Relaxed structures from a DFT study of the coincidence interface of Mo(110) with N-terminated wurtzite AlN(000-1)

They can include metastable forms and reference structures, such as a clean host or a free molecule. Learned potentials proposed many of the starting structures, and made any amorphous part.

A periodic cell (Al40Mo71N40), relaxed in r2SCAN with the first 32 atoms held:
151
Lattice="-2.7286 7.7175 0 -10.9142 0 0 -1.0442 -0.6612 23.7837" pbc="T T T"
Mo -9.62 1.749 1.265
Mo -4.163 1.749 1.265
Mo -6.896 1.675 1.378
Mo -1.439 1.675 1.378
Mo -10.482 4.344 1.395
Mo -7.761 4.263 1.373
Mo -5.025 4.344 1.395
Mo -2.304 4.263 1.373
Mo -8.742 6.795 1.353
Mo -3.285 6.795 1.353
Mo -11.483 6.862 1.397
Mo -6.025 6.862 1.397
N -8.124 -0.19 21.898
N -2.667 -0.19 21.898
N -8.164 2.907 21.92
N -2.707 2.907 21.92
N -10.884 4.419 21.871
N -5.427 4.419 21.871
N -13.583 5.993 21.906
N -8.126 5.993 21.906
N -10.876 1.337 21.95
N -5.418 1.337 21.95
Al -11.819 2.879 22.546
Al -6.362 2.879 22.546
Al -9.093 4.477 22.53
Al -3.636 4.477 22.53
Al -11.752 5.965 22.532
Al -6.295 5.965 22.532
Al -11.79 -0.212 22.589
Al -6.333 -0.212 22.589
Al -9.059 1.349 22.555
Al -3.602 1.349 22.555
Mo -10.513 0.444 3.549
Mo -7.796 0.436 3.533
Mo -2.341 0.437 3.533
Mo -11.406 2.997 3.541
Mo -8.692 2.991 3.549
Mo -5.947 2.995 3.542
Mo -5.055 0.445 3.551
Mo -3.237 2.993 3.551
Mo -12.338 5.572 3.558
Mo -9.591 5.587 3.571
Mo -6.878 5.571 3.563
Mo -4.136 5.586 3.573
Mo -9.589 1.718 5.774
Mo -6.857 1.72 5.795
Mo -4.129 1.72 5.788
Mo -1.407 1.72 5.786
Mo -10.501 4.292 5.789
Mo -7.768 4.293 5.786
Mo -5.039 4.288 5.792
Mo -2.316 4.289 5.787
Mo -11.411 6.87 5.784
Mo -8.683 6.871 5.779
Mo -5.96 6.87 5.792
Mo -3.227 6.868 5.782
Mo -10.493 0.437 8.027
Mo -7.759 0.44 8.013
Mo -2.301 0.438 8.018
Mo -5.025 0.451 8.046
Mo -11.4 3.013 7.995
Mo -8.668 3.015 8.018
Mo -5.939 3.015 8.011
Mo -3.209 3.012 8.039
Mo -12.313 5.572 8.015
Mo -9.578 5.594 8.022
Mo -6.837 5.578 8.017
Mo -4.127 5.583 8.015
Mo -9.594 1.735 10.207
Mo -10.485 4.323 10.222
Mo -7.761 4.294 10.229
Mo -2.277 4.296 10.235
Mo -8.644 6.864 10.237
Mo -3.183 6.857 10.238
Mo -6.856 1.73 10.288
Mo -4.121 1.731 10.306
Mo -1.421 1.713 10.267
Mo -4.986 4.287 10.271
Mo -11.36 6.899 10.273
Mo -5.91 6.877 10.258
Mo -10.524 0.437 12.423
Mo -2.235 0.4 12.406
Mo -7.725 0.507 12.394
Mo -4.949 0.454 12.436
Mo -11.457 3.004 12.397
Mo -8.82 3.048 12.396
Mo -4.081 5.493 12.428
Mo -9.48 5.577 12.439
Mo -6.699 5.6 12.428
Mo -12.169 5.658 12.425
Mo -6.045 3.012 12.453
N -6.416 -0.208 14.323
N -9.072 1.343 14.293
N -3.666 1.257 14.273
N -0.94 -0.14 14.373
N -11.862 2.916 14.446
N -9.115 4.406 14.404
N -3.686 4.497 14.377
N -6.419 5.942 14.542
N -11.876 5.964 14.526
N -6.326 2.886 14.554
Al -2.792 2.896 14.87
Al -8.21 -0.215 15.028
Al -2.756 -0.226 15.043
Al -5.453 1.324 15.03
Al -10.929 1.39 15.01
Al -8.134 2.885 15.048
Al -10.929 4.431 15.025
Al -13.676 6 15.026
Al -8.208 5.96 15.027
Al -5.447 4.439 15.059
N -2.74 2.886 16.836
N -8.172 -0.179 16.912
N -2.712 -0.188 16.923
N -5.434 1.324 16.913
N -10.888 1.354 16.895
N -8.178 2.887 16.926
N -10.901 4.433 16.926
N -13.646 5.994 16.919
N -8.198 5.981 16.919
N -5.438 4.435 16.955
Al -6.368 -0.197 17.531
Al -0.906 -0.185 17.52
Al -9.098 1.353 17.534
Al -3.632 1.358 17.514
Al -11.847 2.89 17.483
Al -6.357 2.882 17.514
Al -9.103 4.433 17.526
Al -3.63 4.431 17.505
Al -11.829 5.982 17.499
Al -6.372 5.98 17.511
N -11.812 -0.186 19.407
N -6.358 -0.19 19.414
N -9.097 1.352 19.423
N -3.636 1.357 19.413
N -11.832 2.88 19.393
N -6.366 2.876 19.412
N -9.087 4.44 19.413
N -3.622 4.439 19.402
N -11.815 5.987 19.394
N -6.362 5.987 19.402
Al -8.16 -0.193 20.013
Al -2.701 -0.19 20.008
Al -10.9 1.347 20.03
Al -5.437 1.343 20.032
Al -8.172 2.898 20.021
Al -2.716 2.9 20.02
Al -10.904 4.43 19.986
Al -5.439 4.432 19.986
Al -13.616 5.988 20.007
Al -8.16 5.986 20.014

A periodic cell (Al40Mo71N40), relaxed in r2SCAN with the first 32 atoms held:
151
Lattice="-2.7286 7.7175 0 -10.9142 0 0 -1.0442 -0.6612 23.7837" pbc="T T T"
Mo -9.62 1.749 1.265
Mo -4.163 1.749 1.265
Mo -6.896 1.675 1.378
Mo -1.439 1.675 1.378
Mo -10.482 4.344 1.395
Mo -7.761 4.263 1.373
Mo -5.025 4.344 1.395
Mo -2.304 4.263 1.373
Mo -8.742 6.795 1.353
Mo -3.285 6.795 1.353
Mo -11.483 6.862 1.397
Mo -6.025 6.862 1.397
N -8.124 -0.19 21.898
N -2.667 -0.19 21.898
N -8.164 2.907 21.92
N -2.707 2.907 21.92
N -10.884 4.419 21.871
N -5.427 4.419 21.871
N -13.583 5.993 21.906
N -8.126 5.993 21.906
N -10.876 1.337 21.95
N -5.418 1.337 21.95
Al -11.819 2.879 22.546
Al -6.362 2.879 22.546
Al -9.093 4.477 22.53
Al -3.636 4.477 22.53
Al -11.752 5.965 22.532
Al -6.295 5.965 22.532
Al -11.79 -0.212 22.589
Al -6.333 -0.212 22.589
Al -9.059 1.349 22.555
Al -3.602 1.349 22.555
Mo -7.824 0.413 3.533
Mo -2.367 0.413 3.531
Mo -11.432 2.971 3.538
Mo -8.719 2.972 3.547
Mo -5.974 2.971 3.539
Mo -10.542 0.421 3.55
Mo -5.084 0.418 3.552
Mo -3.264 2.97 3.551
Mo -12.364 5.549 3.561
Mo -6.907 5.549 3.561
Mo -9.622 5.562 3.571
Mo -4.164 5.563 3.573
Mo -9.64 1.683 5.78
Mo -6.909 1.686 5.787
Mo -4.174 1.68 5.774
Mo -1.453 1.683 5.792
Mo -10.545 4.257 5.785
Mo -7.817 4.253 5.774
Mo -5.093 4.257 5.793
Mo -2.356 4.25 5.783
Mo -11.461 6.834 5.78
Mo -8.727 6.832 5.786
Mo -6.001 6.835 5.793
Mo -3.275 6.834 5.78
Mo -10.557 0.384 8.02
Mo -7.832 0.387 8.012
Mo -5.102 0.392 8.025
Mo -2.372 0.382 8.031
Mo -11.477 2.945 8.013
Mo -8.738 2.964 8.023
Mo -6.006 2.956 7.995
Mo -3.283 2.959 8.016
Mo -12.38 5.525 8.015
Mo -9.656 5.527 8.007
Mo -6.912 5.539 8.03
Mo -4.19 5.525 8.012
Mo -9.697 1.658 10.243
Mo -10.553 4.246 10.231
Mo -7.836 4.224 10.206
Mo -5.087 4.243 10.227
Mo -2.374 4.217 10.216
Mo -6.969 1.658 10.262
Mo -4.205 1.654 10.25
Mo -1.498 1.658 10.269
Mo -11.456 6.824 10.255
Mo -8.731 6.809 10.254
Mo -6 6.796 10.303
Mo -3.296 6.803 10.267
Mo -10.738 0.243 12.394
Mo -7.81 0.436 12.422
Mo -5.21 0.357 12.406
Mo -8.885 2.904 12.441
Mo -3.457 2.862 12.443
Mo -11.577 2.953 12.444
Mo -6.115 2.964 12.434
Mo -9.605 5.445 12.396
Mo -4.103 5.356 12.431
Mo -6.814 5.513 12.379
Mo -12.239 5.567 12.397
N -0.814 -0.152 14.346
N -8.98 1.39 14.327
N -3.608 1.442 14.31
N -6.352 -0.118 14.375
N -9.06 4.44 14.393
N -3.603 4.457 14.43
N -6.326 6.034 14.404
N -11.772 2.9 14.527
N -6.306 2.955 14.55
N -11.795 5.971 14.516
Al -2.649 -0.101 14.867
Al -10.82 1.374 15.009
Al -5.389 1.417 15.034
Al -10.858 4.443 15.048
Al -5.401 4.491 15.041
Al -13.597 6.008 15.027
Al -8.145 6.025 14.976
Al -8.144 -0.186 15.054
Al -8.086 2.928 15.071
Al -2.657 2.922 15.068
N -2.663 -0.145 16.833
N -8.127 -0.162 16.928
N -10.83 1.366 16.905
N -5.387 1.373 16.923
N -8.133 2.919 16.944
N -2.673 2.923 16.942
N -10.845 4.457 16.945
N -5.397 4.478 16.937
N -13.596 6.009 16.921
N -8.136 6.014 16.879
Al -11.787 -0.164 17.494
Al -6.314 -0.165 17.516
Al -9.049 1.375 17.545
Al -3.585 1.366 17.515
Al -11.769 2.906 17.518
Al -6.313 2.921 17.519
Al -9.045 4.473 17.526
Al -3.597 4.47 17.53
Al -11.786 6.002 17.512
Al -6.317 6.035 17.479
N -11.792 -0.173 19.394
N -6.329 -0.175 19.405
N -9.068 1.366 19.431
N -3.608 1.364 19.415
N -11.794 2.892 19.415
N -6.338 2.898 19.416
N -9.056 4.463 19.414
N -3.604 4.458 19.417
N -11.791 6 19.403
N -6.333 6.011 19.382
Al -8.133 -0.181 20.012
Al -2.676 -0.177 20.009
Al -10.875 1.354 20.032
Al -5.412 1.357 20.028
Al -8.147 2.915 20.021
Al -2.692 2.911 20.017
Al -10.875 4.446 19.991
Al -5.422 4.453 19.988
Al -13.596 6.004 20.009
Al -8.132 6.005 20.011

A periodic cell (Al40Mo73N40), relaxed in r2SCAN with the first 32 atoms held:
153
Lattice="-2.7286 7.7175 0 -10.9142 0 0 -1.0442 -0.6612 23.7837" pbc="T T T"
Mo -9.62 1.749 1.265
Mo -4.163 1.749 1.265
Mo -6.896 1.675 1.378
Mo -1.439 1.675 1.378
Mo -10.482 4.344 1.395
Mo -7.761 4.263 1.373
Mo -5.025 4.344 1.395
Mo -2.304 4.263 1.373
Mo -8.742 6.795 1.353
Mo -3.285 6.795 1.353
Mo -11.483 6.862 1.397
Mo -6.025 6.862 1.397
N -8.124 -0.19 21.898
N -2.667 -0.19 21.898
N -8.164 2.907 21.92
N -2.707 2.907 21.92
N -10.884 4.419 21.871
N -5.427 4.419 21.871
N -13.583 5.993 21.906
N -8.126 5.993 21.906
N -10.876 1.337 21.95
N -5.418 1.337 21.95
Al -11.819 2.879 22.546
Al -6.362 2.879 22.546
Al -9.093 4.477 22.53
Al -3.636 4.477 22.53
Al -11.752 5.965 22.532
Al -6.295 5.965 22.532
Al -11.79 -0.212 22.589
Al -6.333 -0.212 22.589
Al -9.059 1.349 22.555
Al -3.602 1.349 22.555
Mo -10.519 0.428 3.528
Mo -7.801 0.42 3.508
Mo -5.058 0.427 3.524
Mo -2.344 0.42 3.511
Mo -11.413 2.978 3.518
Mo -8.701 2.979 3.522
Mo -5.95 2.979 3.516
Mo -3.242 2.978 3.528
Mo -12.343 5.553 3.539
Mo -9.601 5.569 3.546
Mo -6.884 5.554 3.54
Mo -4.138 5.571 3.547
Mo -9.599 1.698 5.735
Mo -6.866 1.703 5.736
Mo -4.13 1.695 5.735
Mo -1.411 1.701 5.744
Mo -10.505 4.268 5.749
Mo -7.771 4.266 5.732
Mo -5.041 4.266 5.748
Mo -2.318 4.266 5.75
Mo -11.422 6.847 5.74
Mo -8.685 6.846 5.736
Mo -5.951 6.839 5.747
Mo -3.231 6.842 5.74
Mo -7.763 0.413 7.93
Mo -5.046 0.388 7.939
Mo -5.947 2.978 7.932
Mo -9.584 5.537 7.942
Mo -6.849 5.539 7.948
Mo -10.514 0.411 7.959
Mo -2.302 0.392 7.955
Mo -11.424 2.984 7.964
Mo -8.682 2.981 7.956
Mo -3.214 2.977 7.968
Mo -12.316 5.542 7.955
Mo -4.111 5.538 7.986
Mo -9.585 1.717 10.135
Mo -4.162 1.655 10.104
Mo -7.76 4.253 10.138
Mo -11.329 6.919 10.064
Mo -1.43 1.644 10.173
Mo -6.874 1.694 10.184
Mo -5.039 4.236 10.176
Mo -10.473 4.295 10.187
Mo -8.634 6.835 10.152
Mo -5.914 6.807 10.183
Mo -3.164 6.815 10.199
Mo -2.258 4.259 10.311
Mo -2.203 0.309 12.348
Mo -3.569 2.508 12.332
Mo -11.405 2.776 12.307
Mo -11.879 6.005 12.303
Mo -5.14 0.278 12.386
Mo -10.522 0.471 12.42
Mo -7.691 0.54 12.379
Mo -8.783 2.98 12.401
Mo -6.145 3.013 12.424
Mo -4.226 5.361 12.359
Mo -9.369 5.466 12.366
Mo -6.743 5.596 12.418
Mo -13.065 4.298 13.253
N -9.077 1.382 14.343
N -6.412 -0.149 14.365
N -0.946 -0.088 14.396
N -3.661 1.339 14.359
N -9.124 4.435 14.421
N -6.428 5.971 14.545
N -6.363 2.92 14.561
N -11.891 2.978 14.558
N -11.902 5.987 14.592
N -3.678 4.537 14.707
Al -8.211 -0.181 15.035
Al -2.758 -0.202 15.047
Al -10.93 1.44 15.03
Al -5.478 1.37 15.035
Al -8.22 6 15.029
Al -8.155 2.917 15.084
Al -10.889 4.482 15.098
Al -5.491 4.461 15.108
Al -2.811 2.825 15.189
Al -13.699 6.132 15.154
N -8.171 -0.151 16.928
N -2.721 -0.162 16.938
N -10.893 1.385 16.922
N -5.435 1.358 16.932
N -8.204 6.009 16.928
N -8.186 2.915 16.956
N -2.733 2.895 17.024
N -10.898 4.465 16.981
N -5.465 4.458 17.002
N -13.643 6.051 17.014
Al -6.372 -0.169 17.539
Al -6.368 2.901 17.546
Al -11.821 6.021 17.543
Al -6.386 6.005 17.532
Al -0.92 -0.136 17.569
Al -9.099 1.374 17.551
Al -3.657 1.351 17.587
Al -11.817 2.916 17.556
Al -9.094 4.465 17.556
Al -3.652 4.479 17.551
N -11.822 -0.159 19.439
N -6.361 -0.176 19.42
N -9.1 1.365 19.436
N -11.822 2.897 19.438
N -6.371 2.886 19.434
N -9.084 4.457 19.432
N -3.632 4.461 19.435
N -11.813 6.004 19.423
N -6.367 6.005 19.417
N -3.647 1.36 19.458
Al -8.159 -0.177 20.024
Al -2.707 -0.181 20.031
Al -8.175 2.91 20.032
Al -2.72 2.915 20.031
Al -10.899 4.449 20.004
Al -5.448 4.445 19.997
Al -13.619 6.007 20.019
Al -8.162 6.003 20.025
Al -10.897 1.362 20.053
Al -5.447 1.352 20.051

A periodic cell (Al40Mo73N40), relaxed in r2SCAN with the first 32 atoms held:
153
Lattice="-2.7286 7.7175 0 -10.9142 0 0 -1.0442 -0.6612 23.7837" pbc="T T T"
Mo -9.62 1.749 1.265
Mo -4.163 1.749 1.265
Mo -6.896 1.675 1.378
Mo -1.439 1.675 1.378
Mo -10.482 4.344 1.395
Mo -7.761 4.263 1.373
Mo -5.025 4.344 1.395
Mo -2.304 4.263 1.373
Mo -8.742 6.795 1.353
Mo -3.285 6.795 1.353
Mo -11.483 6.862 1.397
Mo -6.025 6.862 1.397
N -8.124 -0.19 21.898
N -2.667 -0.19 21.898
N -8.164 2.907 21.92
N -2.707 2.907 21.92
N -10.884 4.419 21.871
N -5.427 4.419 21.871
N -13.583 5.993 21.906
N -8.126 5.993 21.906
N -10.876 1.337 21.95
N -5.418 1.337 21.95
Al -11.819 2.879 22.546
Al -6.362 2.879 22.546
Al -9.093 4.477 22.53
Al -3.636 4.477 22.53
Al -11.752 5.965 22.532
Al -6.295 5.965 22.532
Al -11.79 -0.212 22.589
Al -6.333 -0.212 22.589
Al -9.059 1.349 22.555
Al -3.602 1.349 22.555
Mo -10.527 0.435 3.522
Mo -7.817 0.426 3.505
Mo -5.073 0.433 3.52
Mo -2.352 0.427 3.503
Mo -11.42 2.986 3.513
Mo -8.714 2.983 3.523
Mo -5.966 2.983 3.51
Mo -3.251 2.983 3.519
Mo -12.353 5.562 3.536
Mo -9.611 5.577 3.545
Mo -6.898 5.561 3.531
Mo -4.15 5.578 3.541
Mo -9.622 1.704 5.74
Mo -6.894 1.702 5.729
Mo -4.155 1.702 5.714
Mo -1.429 1.709 5.737
Mo -10.53 4.282 5.745
Mo -7.801 4.274 5.724
Mo -5.067 4.273 5.73
Mo -2.334 4.273 5.735
Mo -11.446 6.854 5.74
Mo -8.719 6.856 5.73
Mo -5.984 6.859 5.727
Mo -3.251 6.858 5.734
Mo -5.078 0.406 7.94
Mo -2.347 0.431 7.939
Mo -8.723 2.986 7.928
Mo -5.968 2.978 7.893
Mo -3.249 2.99 7.949
Mo -6.876 5.567 7.902
Mo -4.162 5.562 7.926
Mo -10.531 0.429 7.97
Mo -7.806 0.406 7.952
Mo -11.438 2.995 7.959
Mo -12.345 5.565 7.958
Mo -9.632 5.562 7.962
Mo -7.695 4.304 10.005
Mo -6.883 1.729 10.093
Mo -4.201 1.698 10.138
Mo -2.377 4.248 10.139
Mo -3.291 6.819 10.108
Mo -5.98 6.859 10.141
Mo -9.647 1.742 10.204
Mo -1.463 1.703 10.203
Mo -10.523 4.295 10.185
Mo -5.049 4.282 10.154
Mo -11.442 6.839 10.209
Mo -8.688 6.795 10.193
Mo -7.653 0.525 12.149
Mo -8.672 3.833 12.238
Mo -5.109 0.356 12.314
Mo -2.513 0.496 12.311
Mo -12.357 5.532 12.299
Mo -10.961 0.088 12.426
Mo -11.603 3.021 12.392
Mo -6.116 2.995 12.396
Mo -3.438 2.967 12.408
Mo -4.144 5.405 12.361
Mo -6.688 5.667 12.407
Mo -9.941 5.84 12.866
Mo -9.464 1.761 13.056
N -3.582 1.344 14.344
N -6.394 -0.18 14.352
N -3.622 4.418 14.39
N -0.909 -0.195 14.479
N -6.316 2.914 14.538
N -9.069 4.492 14.526
N -11.72 5.945 14.477
N -6.376 5.971 14.536
N -11.795 2.894 14.603
N -9.104 1.403 14.96
Al -5.417 1.366 15.007
Al -13.58 5.964 14.994
Al -8.162 -0.187 15.132
Al -2.712 -0.213 15.066
Al -2.675 2.893 15.074
Al -10.874 4.39 15.145
Al -5.411 4.445 15.055
Al -8.142 6.017 15.095
Al -10.996 1.337 15.23
Al -8.082 2.989 15.164
N -2.69 -0.185 16.95
N -5.403 1.343 16.912
N -13.588 5.98 16.91
N -8.114 -0.216 17.004
N -2.707 2.895 16.956
N -8.108 2.952 17.035
N -10.865 4.428 17.019
N -5.394 4.452 16.957
N -8.148 6.011 16.97
N -10.922 1.341 17.074
Al -9.062 1.367 17.513
Al -3.602 4.45 17.541
Al -6.335 5.985 17.539
Al -6.323 -0.176 17.573
Al -0.891 -0.221 17.573
Al -3.614 1.35 17.552
Al -11.819 2.896 17.593
Al -6.304 2.901 17.555
Al -9.058 4.467 17.59
Al -11.793 5.98 17.563
N -11.803 -0.207 19.445
N -6.33 -0.178 19.444
N -9.074 1.36 19.429
N -3.62 1.352 19.439
N -6.33 2.882 19.442
N -3.608 4.447 19.425
N -11.806 5.989 19.437
N -6.341 5.986 19.421
N -11.818 2.889 19.467
N -9.07 4.458 19.459
Al -8.144 -0.18 20.015
Al -2.687 -0.193 20.024
Al -10.877 1.341 20.03
Al -8.153 2.901 20.021
Al -2.707 2.902 20.037
Al -10.887 4.439 20.012
Al -5.422 4.437 20.003
Al -13.601 5.984 20.033
Al -8.14 5.997 20.031
Al -5.417 1.349 20.053

A slab (Al40Mo72N40), relaxed in r2SCAN with the first 32 atoms held:
152
Lattice="-2.7286 7.7175 0 -10.9142 0 0 0 0 34.9311" pbc="T T F"
N -8.164 2.907 14.133
N -2.707 2.907 14.133
N -10.884 4.419 14.084
N -5.427 4.419 14.084
N -8.126 5.993 14.118
N -2.669 5.993 14.118
N -10.852 7.527 14.111
N -5.395 7.527 14.111
N -10.876 1.337 14.163
N -5.418 1.337 14.163
Al -9.093 4.477 14.743
Al -3.636 4.477 14.743
Al -11.752 5.965 14.745
Al -6.295 5.965 14.745
Al -9.059 1.349 14.768
Al -3.602 1.349 14.768
Al -11.819 2.879 14.758
Al -6.362 2.879 14.758
Al -9.061 7.506 14.802
Al -3.604 7.506 14.802
Mo -10.665 1.088 17.261
Mo -5.207 1.088 17.261
Mo -9.786 6.134 17.349
Mo -4.329 6.134 17.349
Mo -7.941 1.014 17.374
Mo -2.483 1.014 17.374
Mo -8.805 3.602 17.369
Mo -3.348 3.602 17.369
Mo -11.526 3.683 17.392
Mo -6.069 3.683 17.392
Mo -12.527 6.201 17.393
Mo -7.07 6.201 17.393
N -9.076 1.352 6.961
N -3.619 1.352 6.961
N -11.806 2.896 6.966
N -6.348 2.896 6.966
N -9.077 4.438 6.968
N -3.62 4.438 6.968
N -11.804 5.982 6.969
N -6.347 5.982 6.969
N -9.076 7.526 6.962
N -3.619 7.526 6.962
Al -10.879 1.352 7.266
Al -5.422 1.352 7.266
Al -8.152 2.895 7.271
Al -2.694 2.895 7.271
Al -10.88 4.438 7.274
Al -5.423 4.438 7.274
Al -8.151 5.983 7.265
Al -2.694 5.983 7.265
Al -10.879 7.527 7.268
Al -5.422 7.527 7.268
N -10.87 1.352 9.255
N -5.413 1.352 9.255
N -8.144 2.894 9.261
N -2.687 2.894 9.261
N -10.874 4.436 9.266
N -5.417 4.436 9.266
N -8.144 5.983 9.255
N -2.687 5.983 9.255
N -10.871 7.529 9.259
N -5.414 7.529 9.259
Al -9.07 1.353 9.724
Al -3.612 1.353 9.724
Al -11.799 2.89 9.723
Al -6.342 2.89 9.723
Al -9.067 4.44 9.718
Al -3.61 4.44 9.718
Al -11.796 5.985 9.715
Al -6.339 5.985 9.715
Al -9.066 7.528 9.717
Al -3.609 7.528 9.717
N -9.078 1.353 11.679
N -3.621 1.353 11.679
N -11.809 2.882 11.676
N -6.352 2.882 11.676
N -9.073 4.445 11.667
N -3.615 4.445 11.667
N -11.799 5.986 11.662
N -6.342 5.986 11.662
N -9.069 7.528 11.662
N -3.611 7.528 11.662
Al -10.88 1.344 12.195
Al -5.423 1.344 12.195
Al -8.159 2.901 12.189
Al -2.702 2.901 12.189
Al -10.885 4.433 12.167
Al -5.427 4.433 12.167
Al -8.145 5.989 12.181
Al -2.688 5.989 12.181
Al -10.87 7.528 12.181
Al -5.413 7.528 12.181
Mo -9.75 2.329 19.532
Mo -7.004 2.326 19.526
Mo -4.293 2.329 19.532
Mo -1.547 2.326 19.526
Mo -10.652 4.918 19.55
Mo -7.938 4.907 19.544
Mo -5.194 4.918 19.55
Mo -2.481 4.907 19.544
Mo -11.583 7.49 19.514
Mo -8.841 7.492 19.531
Mo -6.126 7.49 19.514
Mo -3.384 7.492 19.531
Mo -10.658 1.05 21.761
Mo -7.93 1.052 21.761
Mo -5.201 1.05 21.761
Mo -2.473 1.052 21.761
Mo -11.568 3.624 21.766
Mo -8.837 3.619 21.763
Mo -6.111 3.624 21.766
Mo -3.38 3.619 21.763
Mo -12.48 6.198 21.766
Mo -9.753 6.201 21.762
Mo -7.023 6.198 21.766
Mo -4.296 6.201 21.762
Mo -9.748 2.339 23.995
Mo -7.02 2.336 23.993
Mo -4.29 2.339 23.995
Mo -1.563 2.336 23.993
Mo -10.659 4.908 23.997
Mo -7.931 4.913 23.995
Mo -5.202 4.908 23.997
Mo -2.474 4.913 23.995
Mo -11.569 7.484 23.994
Mo -8.842 7.484 23.993
Mo -6.112 7.484 23.994
Mo -3.384 7.484 23.993
Mo -10.66 1.052 26.237
Mo -7.93 1.052 26.237
Mo -5.202 1.052 26.237
Mo -2.473 1.052 26.237
Mo -11.568 3.626 26.235
Mo -8.839 3.623 26.236
Mo -6.111 3.626 26.235
Mo -3.382 3.623 26.236
Mo -12.479 6.197 26.235
Mo -9.749 6.198 26.236
Mo -7.022 6.197 26.235
Mo -4.292 6.198 26.236
Mo -9.749 2.34 28.36
Mo -7.02 2.338 28.36
Mo -4.292 2.34 28.36
Mo -1.563 2.338 28.36
Mo -10.659 4.91 28.358
Mo -7.93 4.911 28.359
Mo -5.202 4.91 28.358
Mo -2.473 4.911 28.359
Mo -11.568 7.483 28.359
Mo -8.84 7.483 28.36
Mo -6.111 7.483 28.359
Mo -3.382 7.483 28.36

A slab (Al40Mo72N40), relaxed in r2SCAN with the first 32 atoms held:
152
Lattice="-2.7286 7.7175 0 -10.9142 0 0 0 0 34.6471" pbc="T T F"
N -8.164 2.907 16.03
N -2.707 2.907 16.03
N -10.884 4.419 15.981
N -5.427 4.419 15.981
N -8.126 5.993 16.015
N -2.669 5.993 16.015
N -10.852 7.527 16.008
N -5.395 7.527 16.008
N -10.876 1.337 16.06
N -5.418 1.337 16.06
Al -9.093 4.477 16.64
Al -3.636 4.477 16.64
Al -11.752 5.965 16.642
Al -6.295 5.965 16.642
Al -9.059 1.349 16.665
Al -3.602 1.349 16.665
Al -11.819 2.879 16.655
Al -6.362 2.879 16.655
Al -9.061 7.506 16.699
Al -3.604 7.506 16.699
Mo -10.665 1.088 19.158
Mo -5.207 1.088 19.158
Mo -9.786 6.134 19.246
Mo -4.329 6.134 19.246
Mo -7.941 1.014 19.271
Mo -2.483 1.014 19.271
Mo -8.805 3.602 19.266
Mo -3.348 3.602 19.266
Mo -11.526 3.683 19.289
Mo -6.069 3.683 19.289
Mo -12.527 6.201 19.29
Mo -7.07 6.201 19.29
Mo -10.209 7.53 6.337
Mo -4.751 7.53 6.337
Mo -13.462 7.358 6.377
Mo -8.005 7.358 6.377
Mo -9.37 2.067 6.52
Mo -3.913 2.067 6.52
Mo -11.656 2.955 6.6
Mo -6.199 2.955 6.6
Mo -9.151 4.453 6.613
Mo -3.694 4.453 6.613
Mo -11.645 5.533 6.603
Mo -6.188 5.533 6.603
N -9.076 7.519 8.392
N -3.619 7.519 8.392
N -9.091 1.406 8.532
N -3.634 1.406 8.532
N -11.818 2.886 8.632
N -6.36 2.886 8.632
N -9.081 4.452 8.653
N -3.624 4.452 8.653
N -11.789 5.939 8.66
N -6.332 5.939 8.66
Al -10.894 1.34 9.098
Al -5.437 1.34 9.098
Al -8.154 5.989 9.12
Al -2.697 5.989 9.12
Al -10.893 7.532 9.11
Al -5.436 7.532 9.11
Al -8.156 2.909 9.166
Al -2.699 2.909 9.166
Al -10.877 4.414 9.209
Al -5.42 4.414 9.209
N -10.875 1.333 11.011
N -5.418 1.333 11.011
N -8.152 5.999 11.027
N -2.695 5.999 11.027
N -10.863 7.541 11.006
N -5.406 7.541 11.006
N -8.143 2.894 11.06
N -2.685 2.894 11.06
N -10.871 4.425 11.091
N -5.413 4.425 11.091
Al -9.074 1.353 11.629
Al -3.616 1.353 11.629
Al -11.795 2.874 11.645
Al -6.337 2.874 11.645
Al -9.057 4.446 11.642
Al -3.6 4.446 11.642
Al -11.796 5.99 11.615
Al -6.339 5.99 11.615
Al -9.067 7.529 11.635
Al -3.61 7.529 11.635
N -9.082 1.351 13.531
N -3.625 1.351 13.531
N -11.805 2.875 13.54
N -6.348 2.875 13.54
N -9.064 4.447 13.533
N -3.607 4.447 13.533
N -11.799 5.992 13.512
N -6.342 5.992 13.512
N -9.072 7.529 13.524
N -3.615 7.529 13.524
Al -10.881 1.341 14.144
Al -5.424 1.341 14.144
Al -8.159 2.898 14.127
Al -2.702 2.898 14.127
Al -10.884 4.435 14.097
Al -5.427 4.435 14.097
Al -8.143 5.991 14.121
Al -2.685 5.991 14.121
Al -10.873 7.528 14.12
Al -5.416 7.528 14.12
Mo -9.749 2.328 21.432
Mo -7.005 2.325 21.427
Mo -4.292 2.328 21.432
Mo -1.547 2.325 21.427
Mo -7.939 4.906 21.446
Mo -2.482 4.906 21.446
Mo -11.583 7.489 21.417
Mo -8.84 7.495 21.432
Mo -6.126 7.489 21.417
Mo -3.383 7.495 21.432
Mo -10.651 4.918 21.456
Mo -5.194 4.918 21.456
Mo -10.66 1.048 23.661
Mo -7.932 1.049 23.661
Mo -5.203 1.048 23.661
Mo -2.475 1.049 23.661
Mo -11.57 3.622 23.664
Mo -8.837 3.615 23.662
Mo -6.113 3.622 23.664
Mo -3.38 3.615 23.662
Mo -12.482 6.197 23.665
Mo -9.755 6.198 23.661
Mo -7.025 6.197 23.665
Mo -4.298 6.198 23.661
Mo -9.75 2.336 25.903
Mo -7.021 2.335 25.902
Mo -4.293 2.336 25.903
Mo -1.564 2.335 25.902
Mo -10.661 4.907 25.905
Mo -7.932 4.91 25.904
Mo -5.204 4.907 25.905
Mo -2.475 4.91 25.904
Mo -11.571 7.481 25.902
Mo -8.844 7.481 25.903
Mo -6.114 7.481 25.902
Mo -3.387 7.481 25.903
Mo -10.662 1.047 28.025
Mo -7.935 1.049 28.028
Mo -5.205 1.047 28.025
Mo -2.478 1.049 28.028
Mo -11.57 3.623 28.027
Mo -8.841 3.618 28.025
Mo -6.113 3.623 28.027
Mo -3.384 3.618 28.025
Mo -12.481 6.192 28.026
Mo -9.753 6.194 28.026
Mo -7.024 6.192 28.026
Mo -4.296 6.194 28.026
